Relaxed structures from a DFT study of interstitial O near the interface of amorphous HfO2 on amorphous InGaZn4O7

They can include metastable forms and reference structures, such as a clean host or a free molecule. Learned potentials proposed many of the starting structures, and made any amorphous part.

A periodic cell (Ga22Hf80In22O315Zn88, charge -2), relaxed in HSE06:
527
Lattice="11 11 0 -11 11 0 0 0 26.5684" pbc="T T T"
O -6.643 8.585 0.114
O 4.372 8.638 0.105
O -0.074 7.126 0.547
O 2.937 17.444 0.599
O -0.061 18.114 0.556
O 2.917 6.51 0.676
In 1.491 13.541 0.818
In 1.453 2.5 0.857
O -4.262 8.948 0.925
O 6.765 8.956 0.884
O -1.298 9.513 0.88
O -1.302 20.487 0.89
Zn 0.151 21.772 1.04
Zn -3.663 7.097 1.1
Zn 0.143 10.807 1.058
Zn -3.665 18.088 1.101
O -4.841 5.546 1.317
O -4.846 16.543 1.347
Zn -8.168 8.348 1.405
Zn 2.853 8.389 1.446
Zn -5.096 12.751 1.399
Zn 5.9 12.792 1.414
O 1.271 15.487 1.437
O 1.29 4.47 1.464
O -9.172 9.936 1.541
O 1.855 9.987 1.47
O -5.877 10.95 1.527
O 5.172 10.974 1.499
In -3.045 10.482 1.58
In 7.968 10.5 1.557
Zn 4.403 17.035 1.946
O -0.137 1.571 2.023
Zn 4.407 6.047 1.972
O -0.122 12.601 2.009
Zn 3.328 11.078 2.138
Zn -0.843 7.927 2.178
Zn -7.71 11.045 2.181
Zn -0.838 18.917 2.187
O -3.17 12.405 2.302
O 7.822 12.42 2.283
O 2.639 12.884 2.436
Zn -5.497 9.133 2.511
Zn 5.533 9.142 2.473
O -8.384 12.859 2.477
O -5.603 14.19 2.565
O 5.435 14.208 2.615
O -2.097 4.112 2.686
Zn -4.076 4.378 2.701
O -2.12 15.105 2.694
Zn -4.102 15.344 2.718
Ga -1.699 2.349 2.765
O -2.571 7.23 2.781
Ga -1.694 13.348 2.764
O -2.576 18.226 2.782
O -6.81 7.797 2.865
O 4.222 7.82 2.879
Zn 1.485 5.168 3.208
Zn 1.475 16.163 3.186
O 3.466 5.413 3.61
O -3.974 9.932 3.577
O 7.042 9.937 3.559
O 3.457 16.402 3.584
Zn 0.985 1.841 3.728
O 0.121 6.496 3.664
Zn 0.999 12.838 3.699
In -7.254 14.197 3.727
In 3.752 14.206 3.726
O 0.113 17.486 3.669
O -0.739 9.162 3.92
O -0.748 20.151 3.932
O -7.033 10.582 4.036
O 3.968 10.598 4.003
In -1.946 5.694 4.124
In -1.964 16.687 4.126
O 1.737 3.524 4.431
Zn -2.796 8.661 4.428
Zn 8.204 8.652 4.418
Zn -5.231 11.2 4.419
Zn 5.775 11.193 4.406
O 1.736 14.518 4.411
O -1.036 1.869 4.502
O -1.029 12.871 4.497
O -3.894 4.872 4.625
Ga 3.618 7.036 4.617
O 2.19 8.349 4.587
O -3.917 15.866 4.633
Ga 3.598 18.022 4.607
O 2.178 19.346 4.598
Zn -0.864 10.937 4.722
Zn 10.14 10.929 4.731
Ga 0.406 7.943 4.777
Ga 0.397 18.932 4.783
O -5.979 13.075 5.047
O 5.025 13.067 5.039
O -9.734 11.296 5.107
O 1.274 11.297 5.083
Ga -8.275 10.019 5.189
Ga 2.741 10.027 5.173
Zn -4.628 14.357 5.528
Zn 6.379 14.354 5.49
O -2.71 7.182 5.665
O -5.955 7.379 5.689
O 5.054 7.384 5.706
O -2.717 18.178 5.67
Zn 1.058 4.677 5.91
O -0.945 4.947 5.857
Zn 1.048 15.673 5.884
O -0.957 15.945 5.859
Zn -1.422 3.05 6.103
Zn -4.473 6.143 6.079
O -2.119 10.418 6.1
O 8.898 10.411 6.116
Zn -1.427 14.043 6.101
Zn -4.477 17.14 6.097
O 2.39 6.08 6.246
O 2.389 17.077 6.202
O -5.006 10.828 6.401
O 6.008 10.825 6.391
O 0.089 7.932 6.579
Ga 1.198 12.334 6.642
O 0.089 18.923 6.59
Ga 1.197 1.334 6.666
O -3.222 13.409 6.742
O 7.781 13.409 6.737
Zn -5.694 8.941 6.834
Zn 5.321 8.945 6.847
Zn -6.319 12.307 6.784
Zn 4.693 12.303 6.771
O 0.485 2.986 6.93
O -7.727 9.481 6.903
O 3.295 9.491 6.886
O 0.483 13.985 6.908
O -5.631 15.513 6.914
O 5.377 15.503 6.881
Ga -3.334 11.497 6.956
Ga 7.678 11.495 6.951
In -1.53 6.561 7.321
Zn -0.826 9.573 7.34
In -1.534 17.558 7.327
O -8.136 12.105 7.407
O 2.87 12.106 7.374
Zn 3.727 16.321 7.441
Zn -0.819 20.564 7.37
Zn 3.722 5.326 7.501
Zn 2.013 18.675 7.549
Zn 2.011 7.661 7.572
O 0.103 0.3 7.721
O 0.098 11.308 7.702
O -3.357 5.533 7.98
O -3.357 16.534 8.005
O -4.73 8.318 8.421
O 6.281 8.32 8.437
In 6.595 14.675 8.431
Ga -8.312 10.45 8.508
Ga 2.698 10.457 8.486
O -5.747 13.035 8.505
O 5.265 13.027 8.498
In -4.417 14.681 8.463
Zn 0.656 3.887 8.73
O -0.315 5.565 8.723
O -1.648 8.403 8.708
Zn 0.667 14.887 8.7
O -0.305 16.566 8.726
O -1.633 19.392 8.742
O 3.49 6.866 8.806
O 1.461 9.116 8.839
O -3.317 11.255 8.76
O 7.692 11.25 8.756
O 3.497 17.878 8.752
O 2.628 15.145 8.869
O 1.456 20.102 8.863
O 2.615 4.152 8.953
Zn -7.664 13.365 9.241
Zn 3.35 13.366 9.198
Ga 0.279 11.937 9.436
Ga 0.272 0.924 9.454
In -4.22 6.482 9.614
O -6.796 10.235 9.639
O 4.22 10.241 9.622
Zn 5.772 11.545 9.632
In -4.224 17.49 9.638
Zn -6.429 8.293 9.696
Zn 4.579 8.29 9.704
Zn -5.272 11.571 9.673
O -0.291 2.592 9.831
In -3.344 9.355 9.818
In 7.694 9.352 9.844
O -8.93 11.792 9.834
O 2.082 11.811 9.797
O -0.281 13.607 9.813
O 5.393 15.92 10.028
O -5.603 15.923 10.068
In -0.131 8.955 10.22
In -0.103 19.942 10.272
O -0.878 10.916 10.372
O 10.114 10.895 10.379
Zn -2.711 12.347 10.444
Zn 8.317 12.368 10.438
O -3.593 14.122 10.414
O 7.41 14.134 10.402
In 3.33 16.533 10.393
In 3.346 5.518 10.482
Ga -0.677 5.933 10.465
Ga -0.691 16.909 10.462
O -2.519 6.094 10.87
O -4.762 8.01 10.932
O 6.256 8.04 10.947
O -2.528 17.095 10.892
O 0.55 7.178 10.981
O -6.858 13.089 11.031
O 4.126 13.103 11.021
O -4.072 11.012 11.119
O 6.961 11.028 11.116
O 0.51 18.149 11.056
O -2.028 8.875 11.448
Zn -5.38 14.345 11.407
Zn 5.608 14.377 11.366
In 3.394 11.029 11.538
O -2.005 19.875 11.5
Zn -2.487 4.258 11.636
O -7.26 7.304 11.559
O 3.78 7.33 11.574
In -7.641 11.011 11.57
O -0.452 4.58 11.712
Zn -2.535 15.258 11.669
O -0.51 15.569 11.735
Zn -0.148 2.638 11.791
Zn -0.22 13.634 11.771
O 1.638 9.941 11.922
Zn 2.051 8.073 12.027
O -9.403 9.897 11.976
O 2.511 15.669 12.089
Zn 2.03 19.021 12.116
O 2.531 4.659 12.239
Zn -1.565 10.62 12.235
Zn 9.466 10.635 12.255
O -1.887 12.602 12.334
O 9.151 12.623 12.311
Zn 2.804 13.71 12.391
Zn -2.725 7.409 12.509
Ga -5.841 7.966 12.603
Ga 5.204 8.011 12.616
O -6.248 9.759 12.594
O 4.803 9.825 12.614
Zn -8.053 13.626 12.564
Zn -2.657 18.388 12.55
O 1.099 1.89 13.012
Zn -4.621 10.797 12.978
Zn 6.47 10.815 12.979
O 1.068 12.903 12.958
Zn 0.746 5.417 13.07
O -5.765 14.972 13.209
O 5.198 14.986 13.196
Zn 0.365 16.578 13.185
O -4.471 6.99 13.406
O 6.585 7.019 13.426
O 3.772 12.004 13.446
O -7.179 11.962 13.464
O -2.753 4.1 13.552
O 1.466 7.187 13.624
O -2.779 15.071 13.581
Zn -9.945 10.888 13.731
Zn 1.058 10.901 13.664
Zn 3.494 16.005 13.748
O 1.463 18.14 13.725
O -0.733 9.951 13.822
O -4.442 12.572 13.843
O 6.619 12.626 13.832
Zn 3.642 4.88 13.941
O -1.476 6.684 13.858
Ga -2.726 13.251 13.906
Ga 8.348 13.276 13.894
O -1.379 17.642 13.899
O -0.78 20.982 13.893
Zn -4.452 5.073 13.966
Zn -4.434 16.09 13.97
Zn -0.219 8.092 14.26
O -3.769 9.537 14.257
O 7.246 9.578 14.303
O 2.989 14.186 14.444
Zn -0.218 19.146 14.401
Zn -7.011 10.217 14.537
O 3.044 3.074 14.591
O -0.007 4.31 14.623
O -6.526 8.107 14.606
O 4.541 8.146 14.587
Zn 4.099 10.291 14.567
Hf 4.865 13.246 14.689
O -0.092 15.284 14.709
O -8.897 9.667 14.938
O 2.209 9.776 14.86
Hf 1.165 2.701 15.025
Hf -6.003 13.181 15
Hf 1.147 13.723 14.974
O 9.38 12.54 15.22
Hf -1.683 5.287 15.324
Hf 2.567 7.734 15.319
O -1.873 12.429 15.294
Hf -2.179 10.231 15.386
Hf 8.816 10.26 15.439
Hf 2.548 18.672 15.445
O 2.929 5.774 15.491
Hf -4.454 7.844 15.508
Hf 6.564 7.837 15.528
Hf -1.689 16.302 15.517
O 3.103 16.728 15.486
O -3.718 5.882 15.607
O -9.979 11.873 15.639
O 0.937 11.901 15.57
O -3.699 16.891 15.636
O -6.034 15.099 15.93
O -6.458 11.466 16
O 4.812 11.68 16.002
O 0.662 7.749 16.063
O -2.497 8.27 16.138
O 5.113 14.764 16.072
O -2.467 19.29 16.128
O -2.771 3.772 16.219
O 0.624 18.608 16.158
O -2.735 14.792 16.316
O -0.593 9.865 16.521
O 7.605 11.436 16.562
O -0.583 20.845 16.56
O -4.65 13.122 16.726
Hf 1.388 10.299 16.834
O -3.291 10.985 16.807
O 1.778 14.348 16.806
O 1.747 3.386 16.872
O 5.34 6.61 16.947
O -5.195 9.101 16.913
Hf -9.602 10.346 16.948
O -5.589 6.576 17.02
O 5.91 9.121 16.974
O -1.178 5.989 17.139
O 2.951 8.781 17.072
Hf 3.287 4.722 17.197
O -8.12 8.769 17.211
Hf 8.756 13.091 17.224
Hf 3.382 15.62 17.181
Hf -2.524 12.974 17.308
Hf -4.494 15.628 17.292
O -1.222 16.968 17.349
Hf -4.387 4.739 17.366
Hf -0.803 7.994 17.465
Hf -5.152 11.215 17.558
Hf -0.754 18.963 17.599
Hf 5.885 11.077 17.654
O 1.987 11.726 18.03
O -0.8 3.5 18.135
Hf 4.471 7.947 18.123
Hf -6.453 8.013 18.14
O -8.996 11.795 18.133
O -0.817 0.997 18.246
O -0.862 11.914 18.228
O -0.859 14.364 18.197
O 7.25 13.87 18.32
O 2.988 17.232 18.327
O 2.961 6.306 18.413
Hf 0.873 13.293 18.449
Hf 0.887 2.35 18.549
O 0.572 9.263 18.531
O -6.169 15.234 18.457
O 4.908 15.277 18.526
O -3.318 5.86 18.745
O -3.425 14.368 18.715
O -3.517 16.974 18.727
O 0.373 20.493 18.685
O 4.733 9.899 18.927
O -6.193 9.977 18.924
O -2.23 19.702 18.888
O -2.154 8.749 18.953
O 7.499 11.298 19.015
O -3.463 11.73 19.012
Hf -1.456 5.147 19.202
O 5.098 12.492 19.206
O 2.331 14.8 19.155
Hf -1.899 15.802 19.227
O 2.28 3.862 19.256
O 0.2 6.793 19.301
O -5.914 12.593 19.269
O 0.473 18.081 19.357
Hf 9.373 10.614 19.575
Hf -1.733 10.736 19.592
O 5.518 7.447 19.823
O -5.353 7.507 19.829
Hf 1.827 16.706 20.029
Hf 7.601 7.638 20.14
Hf 4.168 14.22 20.081
Hf -6.839 14.262 20.103
Hf 1.78 5.704 20.16
Hf -3.325 7.75 20.289
Hf 7.198 13.004 20.301
O -2.392 3.672 20.412
Hf 1.049 8.835 20.367
O 0.739 12.95 20.449
Hf 1.096 19.79 20.424
O 0.605 2.029 20.544
Hf -6.634 11.028 20.522
Hf 4.38 10.964 20.544
O -8.579 10.345 20.578
O 2.405 10.332 20.577
Hf -3.795 13.119 20.564
O -0.107 15.688 20.609
O 2.763 18.553 20.707
O -0.097 4.692 20.778
O 2.627 7.59 20.77
O 8.981 12.156 20.82
O -2.035 17.409 20.787
O -1.951 12.271 20.92
O -2.418 14.764 20.948
O -2.055 6.439 20.964
O -0.175 10.364 20.998
O 5.869 14.4 21.119
O -0.134 21.356 21.069
O 3.533 5.058 21.219
O -7.689 12.704 21.194
O 3.386 12.65 21.222
O -5.172 14.556 21.152
O 3.488 15.917 21.213
O 8.351 9.525 21.281
O -2.717 9.61 21.289
O -4.845 11.514 21.42
O 6.18 11.499 21.417
Hf -1.029 2.768 21.584
Hf -0.743 13.78 21.561
Hf -6.314 7.426 21.674
Hf 4.657 7.374 21.677
Hf -9.43 11.736 21.832
O 4.73 9.434 21.877
O -6.294 9.474 21.876
Hf 1.636 11.728 21.871
O 6.718 7.921 22.076
O -0.08 8.013 22.058
O -0.099 18.948 22.078
O -4.283 8.013 22.167
Hf -0.866 16.876 22.346
O 1.326 16.885 22.29
O 1.351 5.925 22.366
Hf -0.819 5.913 22.5
O -5.243 5.902 22.615
Hf 6.672 9.967 22.613
O 5.643 5.923 22.741
Hf -4.445 10.056 22.741
O 7.835 13.55 22.676
Hf -1.145 9.897 22.838
O -3.55 13.361 22.794
O 1.568 14.138 22.815
O -0.155 12.143 22.93
Hf -1.103 20.852 22.856
O -0.163 1.168 22.963
O 1.747 3.26 23.015
O -9.458 9.681 22.985
O 1.602 9.769 22.998
Hf -4.482 15.122 23.027
Hf 6.487 15.071 22.969
Hf 2.807 15.572 23.102
O -0.71 3.949 23.221
Hf 2.955 4.702 23.169
O -0.744 14.956 23.22
O 3.523 7.292 23.386
Hf 1.516 7.744 23.419
O -2.772 16.535 23.372
O 3.557 18.32 23.354
O -2.741 5.474 23.473
O 8.275 10.889 23.535
Hf 1.502 18.643 23.453
O -2.745 10.872 23.62
O 4.539 14.499 23.612
O -6.395 14.506 23.689
O -2.163 8.265 23.766
O -8.623 11.948 23.757
O 2.386 11.997 23.807
O -2.21 19.299 23.801
Hf -3.903 7.084 24.082
Hf 7.077 7.1 24.1
O -5.328 11.527 24.26
O 5.698 11.681 24.281
O 6.067 8.929 24.443
Hf 0.511 2.478 24.502
O -0.042 6.746 24.479
O -4.981 8.864 24.512
Hf 0.458 13.453 24.51
O -0.076 17.718 24.498
Hf 7.735 12.499 24.62
O -0.239 9.7 24.73
Hf -3.332 12.513 24.685
O 2.395 16.701 24.775
O -0.255 20.68 24.767
Zn -1.902 4.127 24.892
O 2.465 5.644 24.909
Hf -6.973 12.868 24.852
Hf 4.065 12.89 24.864
Zn -1.879 15.183 24.921
Hf -9.196 10.412 24.97
Hf 1.829 10.443 25.008
O 7.112 14.551 24.961
O -3.78 14.658 25.022
O -1.49 2.12 25.119
O -1.509 13.081 25.076
O -5.414 6.107 25.236
O 5.579 6.162 25.308
O 2.113 8.426 25.259
O 2.115 19.4 25.263
Hf -7.107 7.148 25.426
Hf 3.865 7.165 25.479
O 2.33 13.976 25.506
O 2.38 2.865 25.615
Hf -1.156 8.114 25.628
Hf -1.172 19.089 25.642
O -0.033 4.114 25.749
O -0.066 15.107 25.748
O -7.388 11.013 25.78
O 3.645 11.042 25.782
O -2.82 7.029 25.902
O -2.821 17.968 25.901
O 0.795 0.865 26.039
Hf 5.551 10.194 26.034
O 0.806 11.906 26.049
Hf -5.493 10.163 26.072
O 7.274 11.384 26.303
O -5.852 13.578 26.335
Zn -5.106 15.414 26.288
Zn 5.873 15.408 26.263
Hf 1.066 5.646 26.41
O -3.789 11.382 26.355
O 5.011 13.65 26.43
Hf 1.062 16.653 26.363
